Relaxed structures from a DFT study of these cases:
- a 2-atom Cu cluster on bare bixbyite In2O3(111)
- a single Cu adatom on bare bixbyite In2O3(111)
- a 3-atom Cu cluster on bare bixbyite In2O3(111)
- a 4-atom Cu cluster on bare bixbyite In2O3(111)
- a 5-atom Cu cluster on bare bixbyite In2O3(111)
- a 6-atom Cu cluster on bare bixbyite In2O3(111)

They can include metastable forms and reference structures, such as a clean host or a free molecule. Learned potentials proposed many of the starting structures, and made any amorphous part.

A slab (Cu4In48O72), relaxed in PBEsol with the first 40 atoms held:
124
Lattice="14.3236 0 0 -7.1618 12.4046 0 0 0 26.4" pbc="T T F"
O -0.072 6.263 2
O 1.769 9.211 2
O -1.705 9.331 2
O 3.417 6.01 2.369
O -3.668 6.436 2.369
O 0.243 12.359 2.369
O 10.505 0.03 2.508
O 8.788 2.981 2.468
O 1.933 3.287 2.508
O 5.347 3.3 2.468
O 7.343 6.12 2.468
O 9.04 9.083 2.508
In -0.002 8.268 2.784
In 6.966 1.944 2.857
In 9.152 5.06 2.857
In 5.36 5.396 2.857
In -1.804 5.543 2.966
In 3.259 8.071 2.966
In -1.462 11.191 2.966
In 10.611 2.016 3.105
In 3.6 2.203 3.105
In 1.517 5.307 3.093
In 7.267 8.181 3.105
In -3.327 8.433 3.093
In 1.802 11.065 3.093
In 0.326 2.225 3.333
In -5.4 11.005 3.333
In 5.067 11.574 3.333
O 1.904 0.682 3.372
O 12.776 1.308 3.372
O 6.798 10.41 3.372
O 5.116 0.781 3.595
O 11.084 4.04 3.595
O 5.277 7.579 3.595
O -0.347 4.232 3.854
O 3.665 9.989 3.854
O -3.326 10.585 3.854
O 1.596 7.308 4.069
O -1.633 7.364 4.069
O 0.03 10.133 4.069
O 7.22 2.196 4.974
O 5.451 5.049 4.974
O 8.806 5.155 4.974
O 10.521 1.818 5.25
O 3.473 2.38 5.25
O 7.484 8.203 5.25
O 1.927 4.869 5.399
O -3.912 8.297 5.399
O 1.977 11.64 5.399
O 0.305 1.986 5.494
O -5.597 11.143 5.494
O 5.285 11.676 5.494
In 2.052 0.829 5.806
In 5.358 1.294 5.756
In 12.574 1.362 5.806
In 10.519 3.993 5.756
In 5.601 7.113 5.756
In 6.852 10.208 5.806
In -0.001 4.142 5.984
In 7.159 4.133 5.994
In -3.577 10.331 5.984
In 3.571 10.333 5.984
In 1.747 6.918 6.126
In -2.047 7.429 6.126
In 0.293 10.459 6.126
In 8.705 1.15 6.204
In 3.803 4.286 6.204
In 8.97 6.964 6.204
O -0.303 6.273 6.538
O 1.876 9.006 6.538
O -1.581 9.526 6.538
O -1.938 3.387 6.61
O 5.192 9.033 6.61
O -3.262 12.385 6.61
O 6.816 0.059 6.753
O 10.86 5.874 6.753
O 3.802 6.468 6.753
O 5.515 3.106 7.022
O 8.871 3.223 7.022
O 7.092 6.071 7.022
O 1.631 0.898 7.927
O 12.725 0.964 7.927
O 7.122 10.539 7.927
O 0.309 3.981 8.15
O -3.871 10.142 8.15
O 3.555 10.682 8.15
O 9.029 0.712 8.37
O 3.261 4.225 8.369
O 9.187 7.463 8.369
In -0.323 6.058 8.677
O 1.557 6.952 8.656
O -1.923 7.576 8.656
In 2.072 9.096 8.677
In -1.756 9.651 8.677
O 0.358 10.277 8.656
In -1.603 3.019 8.823
In 5.343 9.507 8.823
In -3.748 12.278 8.823
In 7.047 0.08 8.89
In 10.725 6.063 8.89
In 3.705 6.257 8.89
In 11 0.216 8.973
In 1.846 2.766 8.973
In 8.632 9.419 8.973
In 7.159 12.403 8.981
In 8.939 2.888 9.131
In 5.191 3.215 9.131
In 7.348 6.297 9.131
O -1.92 4.987 9.538
O 3.798 8.249 9.538
O -1.886 11.569 9.538
O 6.973 2.13 9.572
O 8.987 4.974 9.572
O 5.517 5.296 9.572
O 3.641 1.836 9.662
O 10.907 2.236 9.662
O 6.929 8.329 9.662
O 0.066 2.041 10.045
O -5.429 11.322 10.045
O 5.356 11.442 10.045
Cu -0.005 1.361 11.736
Cu -5.982 11.722 11.736
Cu 5.979 11.718 11.737
Cu 7.16 12.402 13.633

A slab (Cu4In48O72), relaxed in rev-vdW-DF2 with the first 40 atoms held:
124
Lattice="14.3236 0 0 -7.1618 12.4046 0 0 0 26.4" pbc="T T F"
O -0.072 6.263 2
O 1.769 9.211 2
O -1.705 9.331 2
O 3.417 6.01 2.369
O -3.668 6.436 2.369
O 0.243 12.359 2.369
O 10.505 0.03 2.508
O 8.788 2.981 2.468
O 1.933 3.287 2.508
O 5.347 3.3 2.468
O 7.343 6.12 2.468
O 9.04 9.083 2.508
In -0.002 8.268 2.784
In 6.966 1.944 2.857
In 9.152 5.06 2.857
In 5.36 5.396 2.857
In -1.804 5.543 2.966
In 3.259 8.071 2.966
In -1.462 11.191 2.966
In 10.611 2.016 3.105
In 3.6 2.203 3.105
In 1.517 5.307 3.093
In 7.267 8.181 3.105
In -3.327 8.433 3.093
In 1.802 11.065 3.093
In 0.326 2.225 3.333
In -5.4 11.005 3.333
In 5.067 11.574 3.333
O 1.904 0.682 3.372
O 12.776 1.308 3.372
O 6.798 10.41 3.372
O 5.116 0.781 3.595
O 11.084 4.04 3.595
O 5.277 7.579 3.595
O -0.347 4.232 3.854
O 3.665 9.989 3.854
O -3.326 10.585 3.854
O 1.596 7.308 4.069
O -1.633 7.364 4.069
O 0.03 10.133 4.069
O 7.228 2.195 4.996
O 5.446 5.043 4.996
O 8.803 5.162 4.996
O 10.52 1.821 5.267
O 3.476 2.38 5.267
O 7.482 8.2 5.267
O 1.927 4.867 5.42
O -3.913 8.298 5.42
O 1.978 11.64 5.421
O 0.298 1.984 5.517
O -5.595 11.15 5.517
O 5.289 11.67 5.517
In 5.365 1.288 5.786
In 10.521 4.002 5.786
In 5.592 7.11 5.786
In 2.047 0.839 5.859
In 12.568 1.353 5.859
In 6.862 10.207 5.859
In -0.006 4.143 6.016
In 7.159 4.133 6.042
In -3.574 10.334 6.016
In 3.572 10.329 6.016
In 1.75 6.927 6.142
In -2.041 7.422 6.142
In 0.283 10.457 6.142
In 8.714 1.151 6.253
In 3.799 4.278 6.252
In 8.965 6.971 6.252
O -0.296 6.28 6.595
O 1.866 9.008 6.595
O -1.577 9.517 6.595
O -1.943 3.389 6.66
O 5.194 9.027 6.66
O -3.258 12.389 6.66
O 6.817 0.052 6.813
O 10.865 5.878 6.813
O 3.796 6.47 6.814
O 5.52 3.094 7.087
O 8.879 3.233 7.087
O 7.079 6.073 7.088
O 1.631 0.913 7.989
O 12.713 0.956 7.989
O 7.134 10.531 7.989
O 0.302 3.973 8.202
O -3.875 10.152 8.202
O 3.565 10.68 8.202
O 9.038 0.715 8.421
O 3.259 4.215 8.421
O 9.18 7.47 8.421
In -0.316 6.056 8.765
O 1.56 6.954 8.758
O -1.922 7.572 8.758
In 2.07 9.103 8.765
In -1.761 9.646 8.764
O 0.354 10.279 8.758
In -1.609 3.013 8.901
In 5.352 9.504 8.901
In -3.75 12.288 8.901
In 7.058 0.071 8.975
In 10.728 6.077 8.975
In 3.691 6.252 8.975
In 10.995 0.2 9.073
In 1.835 2.778 9.073
In 8.647 9.422 9.073
In 7.159 12.403 9.059
In 8.945 2.895 9.217
In 5.193 3.206 9.217
In 7.339 6.3 9.217
O -1.92 4.978 9.633
O 3.805 8.253 9.633
O -1.893 11.574 9.633
O 6.982 2.124 9.672
O 8.988 4.984 9.672
O 5.508 5.291 9.672
O 3.632 1.84 9.781
O 10.908 2.225 9.781
O 6.937 8.334 9.781
O 0.055 2.024 10.145
O -5.439 11.34 10.146
O 5.376 11.44 10.145
Cu -0.017 1.387 11.879
Cu -5.955 11.721 11.879
Cu 5.964 11.696 11.879
Cu 7.159 12.402 13.8

A slab (Cu5In48O72), relaxed in r2SCAN+rVV10 with the first 40 atoms held:
125
Lattice="14.3236 0 0 -7.1618 12.4046 0 0 0 26.4" pbc="T T F"
O -0.072 6.263 2
O 1.769 9.211 2
O -1.705 9.331 2
O 3.417 6.01 2.369
O -3.668 6.436 2.369
O 0.243 12.359 2.369
O 10.505 0.03 2.508
O 8.788 2.981 2.468
O 1.933 3.287 2.508
O 5.347 3.3 2.468
O 7.343 6.12 2.468
O 9.04 9.083 2.508
In -0.002 8.268 2.784
In 6.966 1.944 2.857
In 9.152 5.06 2.857
In 5.36 5.396 2.857
In -1.804 5.543 2.966
In 3.259 8.071 2.966
In -1.462 11.191 2.966
In 10.611 2.016 3.105
In 3.6 2.203 3.105
In 1.517 5.307 3.093
In 7.267 8.181 3.105
In -3.327 8.433 3.093
In 1.802 11.065 3.093
In 0.326 2.225 3.333
In -5.4 11.005 3.333
In 5.067 11.574 3.333
O 1.904 0.682 3.372
O 12.776 1.308 3.372
O 6.798 10.41 3.372
O 5.116 0.781 3.595
O 11.084 4.04 3.595
O 5.277 7.579 3.595
O -0.347 4.232 3.854
O 3.665 9.989 3.854
O -3.326 10.585 3.854
O 1.596 7.308 4.069
O -1.633 7.364 4.069
O 0.03 10.133 4.069
O 7.235 2.189 4.953
O 5.454 5.065 4.971
O 8.808 5.163 4.963
O 10.53 1.814 5.241
O 3.475 2.371 5.24
O 7.477 8.202 5.25
O 1.934 4.878 5.38
O -3.922 8.301 5.375
O 1.977 11.639 5.367
O 0.312 1.992 5.487
O -5.599 11.156 5.486
O 5.282 11.672 5.48
In 5.356 1.262 5.738
In 10.528 3.992 5.748
In 12.585 1.355 5.823
In 5.593 7.126 5.779
In 6.849 10.215 5.832
In 2.041 0.836 5.855
In -0.01 4.145 5.961
In 7.179 4.129 5.957
In -3.59 10.34 5.976
In 3.576 10.335 5.968
In 3.813 4.275 6.146
In 1.723 6.922 6.111
In -2.058 7.443 6.111
In 0.293 10.458 6.106
In 8.725 1.139 6.185
In 8.967 6.98 6.192
O -0.327 6.275 6.492
O 1.868 9.006 6.492
O -1.582 9.533 6.496
O -1.94 3.401 6.591
O 5.171 9.022 6.621
O -3.27 12.387 6.625
O 6.826 0.055 6.717
O 10.846 5.885 6.724
O 3.793 6.457 6.795
O 5.562 3.077 6.959
O 8.874 3.218 6.992
O 7.09 6.053 7.013
O 12.762 0.971 7.896
O 7.122 10.551 7.891
O 1.655 0.973 7.967
O 0.324 4.035 8.09
O -3.863 10.083 8.107
O 3.507 10.669 8.099
O 9.074 0.665 8.321
O 3.34 4.115 8.259
O 9.198 7.499 8.362
O 1.502 6.997 8.534
In -0.353 6.05 8.632
O -1.923 7.582 8.603
In 2.061 9.147 8.62
In -1.786 9.659 8.63
O 0.333 10.273 8.598
In 7.081 0.043 8.845
In -1.587 2.986 8.813
In 10.731 6.076 8.853
In 3.492 6.161 8.869
In 5.34 9.608 8.867
In -3.839 12.205 8.87
In 11.069 0.192 8.981
In 1.801 2.815 8.95
In 5.288 3.111 9.029
In 8.599 9.481 8.992
In 8.981 2.864 9.087
In 7.424 6.324 9.091
In 7.146 12.399 9.176
O -1.892 11.583 9.448
O 7.045 2.072 9.522
O -1.934 4.977 9.472
O 9.021 4.96 9.497
O 10.902 2.24 9.6
O 5.753 5.104 9.616
O 3.715 8.32 9.641
O 6.88 8.297 9.589
O 3.801 1.774 9.732
O -5.48 11.355 9.967
O 5.387 11.462 9.964
O -0.071 2.027 10.063
Cu 4.558 5.232 11.069
Cu 3.178 2.842 11.188
Cu 3.304 7.166 11.194
Cu 0.875 3.084 11.337
Cu 2.332 4.977 11.72

A slab (Cu5In48O72, net moment 0.8 μB), relaxed in r2SCAN+rVV10 with the first 40 atoms held:
125
Lattice="14.3236 0 0 -7.1618 12.4046 0 0 0 26.4" pbc="T T F"
O -0.072 6.263 2
O 1.769 9.211 2
O -1.705 9.331 2
O 3.417 6.01 2.369
O -3.668 6.436 2.369
O 0.243 12.359 2.369
O 10.505 0.03 2.508
O 8.788 2.981 2.468
O 1.933 3.287 2.508
O 5.347 3.3 2.468
O 7.343 6.12 2.468
O 9.04 9.083 2.508
In -0.002 8.268 2.784
In 6.966 1.944 2.857
In 9.152 5.06 2.857
In 5.36 5.396 2.857
In -1.804 5.543 2.966
In 3.259 8.071 2.966
In -1.462 11.191 2.966
In 10.611 2.016 3.105
In 3.6 2.203 3.105
In 1.517 5.307 3.093
In 7.267 8.181 3.105
In -3.327 8.433 3.093
In 1.802 11.065 3.093
In 0.326 2.225 3.333
In -5.4 11.005 3.333
In 5.067 11.574 3.333
O 1.904 0.682 3.372
O 12.776 1.308 3.372
O 6.798 10.41 3.372
O 5.116 0.781 3.595
O 11.084 4.04 3.595
O 5.277 7.579 3.595
O -0.347 4.232 3.854
O 3.665 9.989 3.854
O -3.326 10.585 3.854
O 1.596 7.308 4.069
O -1.633 7.364 4.069
O 0.03 10.133 4.069
O 7.226 2.191 4.965
O 5.453 5.04 4.957
O 8.803 5.155 4.96
O 10.519 1.821 5.244
O 3.469 2.377 5.24
O 7.488 8.191 5.233
O 1.93 4.866 5.374
O -3.913 8.303 5.388
O 1.978 11.648 5.386
O 0.291 1.975 5.495
O -5.589 11.145 5.472
O 5.288 11.675 5.489
In 10.519 3.995 5.745
In 5.6 7.105 5.742
In 2.049 0.827 5.798
In 5.36 1.284 5.755
In 12.557 1.348 5.834
In 6.858 10.199 5.769
In 0 4.142 5.963
In 7.157 4.129 5.969
In -3.581 10.339 5.978
In 3.567 10.339 5.977
In 1.743 6.916 6.115
In -2.047 7.444 6.12
In 0.299 10.46 6.119
In 8.721 1.149 6.208
In 3.797 4.279 6.176
In 8.974 6.967 6.186
O -0.309 6.276 6.498
O 1.872 9.002 6.508
O -1.584 9.547 6.509
O -1.939 3.387 6.593
O 5.184 9.022 6.568
O -3.263 12.39 6.605
O 6.836 0.069 6.746
O 10.86 5.871 6.723
O 3.803 6.455 6.72
O 5.513 3.106 6.995
O 8.861 3.23 7.001
O 7.092 6.065 6.994
O 7.174 10.502 7.833
O 1.608 0.889 7.894
O 12.614 0.962 7.961
O 0.324 4.009 8.1
O -3.866 10.144 8.14
O 3.523 10.664 8.121
O 3.241 4.21 8.327
O 9.21 7.48 8.326
O 9.07 0.742 8.388
In -0.323 6.07 8.634
O 1.554 6.95 8.595
O -1.92 7.595 8.587
In 2.082 9.094 8.648
In -1.759 9.671 8.645
O 0.363 10.276 8.613
In -1.581 3.035 8.773
In 5.366 9.458 8.754
In -3.791 12.262 8.836
In 7.077 0.075 8.877
In 1.819 2.755 8.946
In 10.72 6.07 8.855
In 3.692 6.231 8.851
In 7.131 12.371 8.923
In 8.633 9.428 8.96
In 10.987 0.108 9.12
In 8.878 2.921 9.099
In 5.159 3.2 9.092
In 7.338 6.296 9.094
O 6.945 2.134 9.515
O -1.917 5.009 9.473
O 8.96 5.001 9.52
O 5.511 5.273 9.499
O 3.81 8.212 9.464
O -1.882 11.594 9.476
O 3.623 1.832 9.607
O 6.94 8.292 9.596
O 10.858 2.467 9.695
O 0.041 2.05 9.949
O 5.522 11.252 9.903
O -5.492 11.329 10.021
Cu 11.404 1.538 11.272
Cu -0.448 1.434 11.639
Cu -6.352 11.76 11.628
Cu 5.378 11.927 11.669
Cu 13.924 0.035 13.485

A slab (Cu5In48O72), relaxed in r2SCAN+rVV10 with the first 40 atoms held:
125
Lattice="14.3236 0 0 -7.1618 12.4046 0 0 0 26.4" pbc="T T F"
O -0.072 6.263 2
O 1.769 9.211 2
O -1.705 9.331 2
O 3.417 6.01 2.369
O -3.668 6.436 2.369
O 0.243 12.359 2.369
O 10.505 0.03 2.508
O 8.788 2.981 2.468
O 1.933 3.287 2.508
O 5.347 3.3 2.468
O 7.343 6.12 2.468
O 9.04 9.083 2.508
In -0.002 8.268 2.784
In 6.966 1.944 2.857
In 9.152 5.06 2.857
In 5.36 5.396 2.857
In -1.804 5.543 2.966
In 3.259 8.071 2.966
In -1.462 11.191 2.966
In 10.611 2.016 3.105
In 3.6 2.203 3.105
In 1.517 5.307 3.093
In 7.267 8.181 3.105
In -3.327 8.433 3.093
In 1.802 11.065 3.093
In 0.326 2.225 3.333
In -5.4 11.005 3.333
In 5.067 11.574 3.333
O 1.904 0.682 3.372
O 12.776 1.308 3.372
O 6.798 10.41 3.372
O 5.116 0.781 3.595
O 11.084 4.04 3.595
O 5.277 7.579 3.595
O -0.347 4.232 3.854
O 3.665 9.989 3.854
O -3.326 10.585 3.854
O 1.596 7.308 4.069
O -1.633 7.364 4.069
O 0.03 10.133 4.069
O 7.212 2.2 4.959
O 5.448 5.046 4.957
O 8.805 5.168 4.956
O 10.523 1.823 5.243
O 3.468 2.38 5.24
O 7.49 8.197 5.233
O 1.927 4.865 5.38
O -3.91 8.296 5.375
O 1.981 11.643 5.373
O 0.283 1.977 5.487
O -5.595 11.143 5.474
O 5.282 11.676 5.486
In 10.525 4 5.741
In 5.6 7.112 5.743
In 2.042 0.829 5.809
In 5.35 1.28 5.765
In 6.853 10.203 5.785
In 12.561 1.341 5.854
In 0.004 4.133 5.969
In 7.153 4.143 5.959
In -3.578 10.336 5.974
In 3.571 10.328 5.968
In 1.742 6.916 6.12
In -2.042 7.441 6.119
In 0.305 10.462 6.12
In 8.705 1.156 6.163
In 3.795 4.279 6.183
In 8.975 6.978 6.19
O -0.307 6.263 6.505
O 1.88 9 6.512
O -1.567 9.533 6.492
O -1.937 3.385 6.601
O 5.18 9.017 6.565
O -3.273 12.386 6.607
O 6.828 0.065 6.744
O 10.862 5.875 6.724
O 3.802 6.455 6.719
O 5.515 3.112 6.992
O 8.858 3.259 6.973
O 7.092 6.073 6.991
O 7.121 10.516 7.848
O 1.587 0.942 7.879
O 12.625 0.949 7.988
O 0.33 3.995 8.127
O -3.834 10.091 8.101
O 3.55 10.659 8.102
O 9.062 0.781 8.28
O 3.237 4.222 8.338
O 9.204 7.491 8.34
In -0.32 6.064 8.64
O 1.558 6.954 8.601
O -1.907 7.589 8.59
In -1.755 9.672 8.626
O 0.375 10.275 8.584
In 2.094 9.101 8.655
In -1.554 3.015 8.776
In 3.706 6.242 8.849
In 5.372 9.503 8.779
In 7.108 0.064 8.893
In 10.723 6.078 8.852
In -3.816 12.24 8.851
In 1.828 2.745 8.972
In 8.636 9.472 8.976
In 7.185 12.36 9.03
In 10.936 0.125 9.052
In 8.857 2.928 9.056
In 5.16 3.203 9.089
In 7.346 6.319 9.089
O 6.949 2.134 9.51
O -1.921 4.993 9.466
O 8.964 4.995 9.514
O 5.525 5.28 9.498
O 3.822 8.226 9.464
O -1.872 11.594 9.452
O 3.64 1.831 9.605
O 10.851 2.453 9.625
O 6.935 8.309 9.596
O -5.47 11.359 9.919
O 0.049 1.994 10.017
O 5.533 11.322 9.986
Cu 11.009 1.746 11.367
Cu 2.444 12.201 11.375
Cu -0.883 1.621 11.58
Cu 4.842 12.016 11.571
Cu 12.026 1.102 13.358

A slab (Cu5In48O72), relaxed in r2SCAN+rVV10 with the first 40 atoms held:
125
Lattice="14.3236 0 0 -7.1618 12.4046 0 0 0 26.4" pbc="T T F"
O -0.072 6.263 2
O 1.769 9.211 2
O -1.705 9.331 2
O 3.417 6.01 2.369
O -3.668 6.436 2.369
O 0.243 12.359 2.369
O 10.505 0.03 2.508
O 8.788 2.981 2.468
O 1.933 3.287 2.508
O 5.347 3.3 2.468
O 7.343 6.12 2.468
O 9.04 9.083 2.508
In -0.002 8.268 2.784
In 6.966 1.944 2.857
In 9.152 5.06 2.857
In 5.36 5.396 2.857
In -1.804 5.543 2.966
In 3.259 8.071 2.966
In -1.462 11.191 2.966
In 10.611 2.016 3.105
In 3.6 2.203 3.105
In 1.517 5.307 3.093
In 7.267 8.181 3.105
In -3.327 8.433 3.093
In 1.802 11.065 3.093
In 0.326 2.225 3.333
In -5.4 11.005 3.333
In 5.067 11.574 3.333
O 1.904 0.682 3.372
O 12.776 1.308 3.372
O 6.798 10.41 3.372
O 5.116 0.781 3.595
O 11.084 4.04 3.595
O 5.277 7.579 3.595
O -0.347 4.232 3.854
O 3.665 9.989 3.854
O -3.326 10.585 3.854
O 1.596 7.308 4.069
O -1.633 7.364 4.069
O 0.03 10.133 4.069
O 7.223 2.196 4.96
O 5.47 5.049 4.96
O 8.808 5.162 4.968
O 10.522 1.819 5.239
O 3.48 2.377 5.237
O 7.488 8.191 5.243
O 1.924 4.876 5.37
O -3.912 8.289 5.384
O 1.974 11.655 5.359
O 0.311 1.997 5.48
O -5.593 11.148 5.479
O 5.288 11.681 5.47
In 2.046 0.83 5.831
In 5.354 1.278 5.752
In 12.583 1.358 5.811
In 10.517 3.993 5.75
In 5.599 7.126 5.77
In 6.852 10.209 5.816
In 7.168 4.131 5.977
In -0.018 4.159 5.959
In -3.578 10.332 5.979
In 3.577 10.345 5.963
In 3.809 4.288 6.144
In 1.743 6.927 6.12
In -2.048 7.43 6.123
In 0.3 10.458 6.11
In 8.717 1.143 6.192
In 8.97 6.975 6.206
O -0.323 6.271 6.528
O 1.877 9.025 6.472
O -1.57 9.523 6.504
O -1.953 3.404 6.588
O 5.18 9.036 6.583
O -3.264 12.385 6.615
O 6.827 0.059 6.72
O 3.816 6.442 6.745
O 10.852 5.868 6.756
O 5.543 3.093 7.001
O 8.868 3.216 6.996
O 7.088 6.056 7.025
O 1.644 0.947 7.919
O 12.748 0.965 7.878
O 7.14 10.525 7.872
O 0.263 4.009 8.086
O -3.842 10.079 8.11
O 3.502 10.709 8.076
O 3.293 4.147 8.242
O 9.043 0.697 8.359
O 9.199 7.491 8.362
O 1.578 7.008 8.451
O -1.915 7.558 8.617
In 2.102 9.145 8.612
In -1.764 9.653 8.639
O 0.349 10.272 8.608
In -0.272 6.087 8.683
In 7.059 0.069 8.849
In -1.594 2.969 8.782
In 5.351 9.589 8.849
In 1.778 2.799 8.897
In 10.723 6.085 8.881
In 3.58 6.242 8.875
In -3.848 12.21 8.867
In 11.061 0.193 8.981
In 8.624 9.472 8.999
In 8.95 2.874 9.092
In 5.199 3.192 9.081
In 7.386 6.345 9.112
In 7.148 12.348 9.127
O 3.807 8.259 9.44
O -1.897 11.599 9.445
O 6.975 2.129 9.509
O 8.987 4.966 9.508
O 10.9 2.255 9.581
O -1.951 4.966 9.637
O 5.576 5.289 9.642
O 6.921 8.324 9.615
O 3.657 1.808 9.755
O 5.387 11.451 9.94
O -0.031 1.931 9.995
O -5.472 11.348 9.958
Cu -0.524 5.072 11.026
Cu 4.275 5.107 11.108
Cu 3.17 3.052 11.158
Cu 0.635 3.071 11.303
Cu 1.876 5.039 11.419

A slab (Cu5In48O72), relaxed in r2SCAN+rVV10 with the first 40 atoms held:
125
Lattice="14.3236 0 0 -7.1618 12.4046 0 0 0 26.4" pbc="T T F"
O -0.072 6.263 2
O 1.769 9.211 2
O -1.705 9.331 2
O 3.417 6.01 2.369
O -3.668 6.436 2.369
O 0.243 12.359 2.369
O 10.505 0.03 2.508
O 8.788 2.981 2.468
O 1.933 3.287 2.508
O 5.347 3.3 2.468
O 7.343 6.12 2.468
O 9.04 9.083 2.508
In -0.002 8.268 2.784
In 6.966 1.944 2.857
In 9.152 5.06 2.857
In 5.36 5.396 2.857
In -1.804 5.543 2.966
In 3.259 8.071 2.966
In -1.462 11.191 2.966
In 10.611 2.016 3.105
In 3.6 2.203 3.105
In 1.517 5.307 3.093
In 7.267 8.181 3.105
In -3.327 8.433 3.093
In 1.802 11.065 3.093
In 0.326 2.225 3.333
In -5.4 11.005 3.333
In 5.067 11.574 3.333
O 1.904 0.682 3.372
O 12.776 1.308 3.372
O 6.798 10.41 3.372
O 5.116 0.781 3.595
O 11.084 4.04 3.595
O 5.277 7.579 3.595
O -0.347 4.232 3.854
O 3.665 9.989 3.854
O -3.326 10.585 3.854
O 1.596 7.308 4.069
O -1.633 7.364 4.069
O 0.03 10.133 4.069
O 7.222 2.2 4.96
O 5.442 5.048 4.965
O 8.797 5.159 4.956
O 10.508 1.819 5.233
O 3.476 2.382 5.243
O 7.484 8.209 5.24
O 1.935 4.863 5.385
O -3.915 8.297 5.372
O 1.982 11.638 5.387
O 0.303 1.983 5.489
O -5.601 11.164 5.495
O 5.283 11.668 5.47
In 5.358 1.294 5.747
In 10.512 3.998 5.741
In 2.048 0.854 5.842
In 12.562 1.362 5.768
In 5.591 7.116 5.755
In 6.85 10.213 5.798
In 0.009 4.14 5.979
In 7.156 4.139 5.968
In -3.577 10.331 5.964
In 3.58 10.332 5.979
In 1.745 6.911 6.119
In -2.047 7.434 6.115
In 0.306 10.451 6.121
In 8.705 1.145 6.187
In 3.792 4.272 6.212
In 8.967 6.973 6.175
O -0.305 6.276 6.507
O 1.895 8.996 6.509
O -1.575 9.53 6.498
O -1.943 3.401 6.566
O 5.197 9.03 6.604
O -3.263 12.387 6.594
O 6.811 0.059 6.724
O 10.848 5.88 6.718
O 3.799 6.446 6.747
O 5.527 3.113 6.999
O 8.866 3.228 6.993
O 7.092 6.075 6.994
O 12.661 0.932 7.827
O 7.125 10.567 7.892
O 1.685 1.005 7.968
O 0.31 4.018 8.124
O -3.855 10.117 8.1
O 3.555 10.675 8.139
O 9.033 0.68 8.322
O 9.187 7.493 8.326
O 3.265 4.171 8.389
In -0.332 6.048 8.646
O 1.551 6.946 8.615
O -1.922 7.578 8.595
In 2.091 9.087 8.647
In -1.745 9.644 8.635
O 0.376 10.265 8.586
In -1.662 3.023 8.752
In 10.708 6.087 8.85
In 5.35 9.555 8.837
In -3.744 12.256 8.78
In -0.018 0.044 8.923
In 7.054 0.083 8.858
In 3.683 6.23 8.879
In 8.634 9.453 8.945
In 11.007 0.21 8.963
In 1.752 2.838 9.148
In 8.943 2.898 9.094
In 5.25 3.25 9.1
In 7.351 6.334 9.091
O 7.014 2.141 9.522
O -1.96 4.994 9.463
O 8.97 4.993 9.502
O 5.536 5.319 9.514
O 3.817 8.23 9.476
O -1.866 11.548 9.477
O 10.866 2.246 9.597
O 6.933 8.348 9.605
O 3.898 1.748 9.693
O -0.207 1.985 9.902
O -5.41 11.34 9.948
O 5.392 11.494 10.022
Cu 2.804 1.782 11.272
Cu -5.694 12.086 11.634
Cu 6.198 12.055 11.623
Cu 0.491 1.797 11.664
Cu 0.231 0.342 13.482
